Relaxed surfaces of Fe2Si (P-3m1)

Miller indices refer to the conventional cell with roughly a = 3.9 Å, c = 4.8 Å. A slab's termination, or an adsorbate's site, needn't be the most stable one. Unless it was free, the lattice is the bulk crystal's, which may come from another functional.

A (11-20) slab with CO2H added as an adsorbate (CFe40HO2Si20, net moment 5.9 μB), relaxed in RPBE with the first 36 atoms held:
64
Lattice="6.8485 0 0 0 9.7681 0 0 0 22.048" pbc="T T F"
Si 2.148 5.859 5.736
Si 4.7 8.794 5.736
Si 2.173 1.001 5.752
Fe 4.52 1.479 5.77
Fe 0 2.442 5.816
Fe 2.329 3.405 5.77
Si 4.675 3.883 5.752
Fe 4.495 6.372 5.756
Fe 0 7.326 5.793
Fe 2.353 8.28 5.756
Fe 0.003 0.002 5.936
Fe 6.846 4.882 5.936
Fe 3.424 2.442 7.715
Fe 3.424 7.326 7.726
Fe 3.434 0.001 7.803
Si 5.685 0.881 7.821
Fe 1.136 1.594 7.807
Fe 5.713 3.291 7.807
Si 1.164 4.003 7.821
Fe 3.414 4.883 7.803
Si 5.669 5.773 7.813
Fe 1.128 6.476 7.818
Fe 5.721 8.176 7.818
Si 1.179 8.879 7.813
Fe 0.005 0.001 9.774
Si 2.309 0.883 9.774
Fe 4.561 1.586 9.774
Fe 0 2.442 9.774
Fe 2.288 3.298 9.774
Si 4.54 4.001 9.774
Fe 6.843 4.883 9.774
Si 2.299 5.768 9.774
Fe 4.556 6.457 9.774
Fe 0 7.326 9.774
Fe 2.292 8.195 9.774
Si 4.549 8.884 9.774
Si 5.685 0.883 11.729
Fe 1.136 1.597 11.733
Fe 5.72 3.294 11.744
Si 1.168 4.007 11.726
Fe 3.425 4.884 11.725
Si 5.688 5.783 11.735
Fe 1.126 6.485 11.723
Fe 5.736 8.178 11.725
Fe 3.433 2.445 11.824
Fe 3.418 7.34 11.839
Si 1.19 8.861 11.774
Fe 3.424 9.763 11.758
Fe 0.012 0.023 13.59
Fe 0.002 4.918 13.612
Si 2.193 1.016 13.748
Fe 0.011 2.464 13.733
Si 2.191 5.818 13.711
Fe 4.532 1.502 13.776
Fe 2.342 3.403 13.765
Si 4.683 3.916 13.792
Fe 4.52 6.391 13.77
Si 4.711 8.812 13.755
Fe 6.846 7.32 13.853
Fe 2.381 8.287 13.946
C 0.552 7.775 15.679
O 1.756 8.115 15.873
H 5.738 7.465 16.506
O 6.629 7.748 16.788
